Relaxed structures from a DFT study of an interstitial O2 molecule in amorphous In-Ga oxide (In:Ga = 1:1)

They can include metastable forms and reference structures, such as a clean host or a free molecule. Learned potentials proposed many of the starting structures, and made any amorphous part.

A periodic cell (Ga36In36O110, charge -2), relaxed in HSE06:
182
Lattice="13.2056 0 0 0 13.2056 0 0 0 13.2056" pbc="T T T"
O 12.22 3.272 0.014
Ga 1.839 6.462 0.182
In 10.646 4.788 0.414
O 9.837 6.852 0.376
O 6.402 8.418 0.601
Ga 12.573 8.895 0.633
O 6.917 3.01 0.677
In 0.995 3.279 0.659
O 4.359 3.272 0.874
Ga 5.986 4.592 0.864
O 2.971 7.616 1.049
Ga 2.502 9.377 1.029
In 6.624 12.766 1.028
O 9.602 2.325 1.07
O 7.636 5.624 1.294
O 11.912 11.044 1.372
O 1.757 11.943 1.429
O 1.589 5.147 1.457
O 4.595 0.138 1.562
In 11.338 1.444 1.618
Ga 7.544 9.403 1.71
O 0.785 9.489 1.694
O 7.803 11.228 1.736
O 8.746 4.872 1.793
O 2.132 1.879 1.895
O 5.077 5.799 1.947
Ga 3.997 1.884 2.03
In 4.888 7.916 2.042
O 9.334 9.138 1.97
Ga 10.238 7.338 2.086
O 3.852 9.908 2.143
O 11.381 5.519 2.181
O 11.83 8.275 2.177
In 8.043 2.658 2.442
In 9.854 11.121 2.361
Ga 0.26 11.499 2.421
O 12.854 2.693 2.453
O 10.242 13.161 2.636
O 7.068 0.821 2.74
In 3.688 11.859 2.694
O 12.923 0.025 2.992
O 6.519 8.847 3.132
Ga 0.862 1.462 3.161
O 6.752 4.087 3.425
In 2.289 5.781 3.378
Ga 13.067 8.694 3.471
In 11.976 4.32 3.679
Ga 5.396 5.347 3.712
O 9.439 7.022 3.724
O 4.468 1.825 3.842
O 3.946 7.136 3.802
O 9.531 3.297 3.936
O 0.972 7.361 3.949
In 8.459 5.2 3.977
O 0.253 10.502 4.03
Ga 5.943 0.697 4.183
O 3.797 4.507 4.165
O 2.321 12.299 4.204
O 5.11 12.2 4.334
O 10.413 11.078 4.534
In 11.197 13.129 4.46
O 0.769 4.716 4.575
O 6.594 6.493 4.746
O 1.523 1.747 4.822
Ga 7.079 8.307 4.761
O 11.936 2.596 4.999
O 11.831 8.662 4.97
O 11.489 5.772 5.224
Ga 10.264 7.628 5.276
O 7.631 11.682 5.307
Ga 4.175 3.139 5.371
Ga 2.654 0.442 5.459
Ga 10.13 2.526 5.494
O 8.681 8.88 5.451
Ga 1.585 11.02 5.473
O 9.652 0.742 5.617
In 3.953 8.033 5.623
Ga 5.874 11.106 5.631
In 0.191 6.527 5.726
O 5.757 9.238 5.744
Ga 11.999 10.45 5.694
O 6.73 1.188 5.772
O 12.474 12.373 5.84
Ga 9.094 10.622 5.885
In 0.578 3.22 6.047
O 5.787 3.788 6.035
O 8.738 5.311 5.996
O 2.834 9.737 5.956
Ga 8.083 0.107 6.434
O 3.797 1.512 6.366
O 2.268 6.852 6.399
O 0.361 10.288 6.739
O 2.969 3.85 6.831
In 6.819 5.608 6.785
O 2.136 12.408 6.765
O 4.829 6.576 7.026
In 10.543 5.178 7.081
O 10.414 7.345 7.069
O 10.653 10.33 7.097
O 10.176 3.105 7.198
Ga 6.658 2.659 7.257
Ga 3.246 5.613 7.406
O 5.478 11.617 7.376
O 12.941 4.714 7.517
O 0.021 7.642 7.51
O 8.589 11.748 7.547
O 0.35 1.862 7.563
In 1.701 8.907 7.637
In 13.009 13.103 7.683
O 7.911 1.313 8.003
Ga 3.432 2.285 8.102
O 7.359 7.235 8.07
In 3.602 12.009 8.228
O 7.266 4.197 8.254
O 10.983 0.033 8.406
In 11.42 8.575 8.4
O 5.236 2.496 8.462
O 3.556 8.721 8.602
Ga 10.235 11.571 8.605
In 5.488 7.949 8.716
In 9.807 1.787 8.815
In 6.987 11.292 8.918
O 10.035 5.683 9.01
In 0.465 6.17 9.01
O 3.417 0.635 9.112
O 2.525 5.757 9.073
In 13.11 3.176 9.154
Ga 8.745 7.014 9.235
O 0.814 12.408 9.322
O 2.206 2.881 9.387
O 9.679 8.536 9.585
O 11.543 10.527 9.608
O 1.193 9.56 9.672
O 11.031 3.237 9.812
O 6.345 9.56 9.774
O 5.312 6.279 9.892
O 12.464 7.538 9.942
In 6.028 1.49 10.02
Ga 0.074 10.937 10.116
O 3.783 11.191 10.092
O 8.921 11.447 10.092
In 6.577 4.698 10.196
O 6.258 12.709 10.172
In 1.778 0.965 10.42
O 13.055 1.569 10.484
O 0.526 4.694 10.458
Ga 2.42 4.415 10.581
Ga 10.159 4.82 10.6
In 3.04 9.34 10.595
O 7.31 2.871 10.759
O 8.274 6 10.806
O 9.709 1.072 10.911
O 4.334 4.088 10.993
In 9.848 9.702 11.276
In 4.546 12.492 11.522
Ga 8.979 12.691 11.502
Ga 4.508 6.337 11.55
O 4.483 8.249 11.602
In 11.472 2.116 11.663
O 11.325 5.669 11.748
Ga 12.137 7.252 11.68
O 4.882 1.333 11.765
O 2.715 5.95 11.869
In 6.155 9.515 11.922
O 9.699 3.748 12.04
O 8.137 8.888 12.049
O 0.021 11.388 11.971
O 2.542 13.07 11.987
O 2.15 2.949 12.143
Ga 4.009 2.838 12.316
O 11.534 8.928 12.319
O 10.073 11.496 12.438
In 8.281 2.324 12.512
O 5.997 5.677 12.485
O 2.475 10.116 12.553
O 7.806 0.264 12.673
In 7.918 6.891 12.751
O 5.656 11.339 12.819
Ga 1.664 11.752 12.802
Ga 11.752 11.946 12.949
O 0.302 7.415 12.963
O 11.909 0.525 13.08
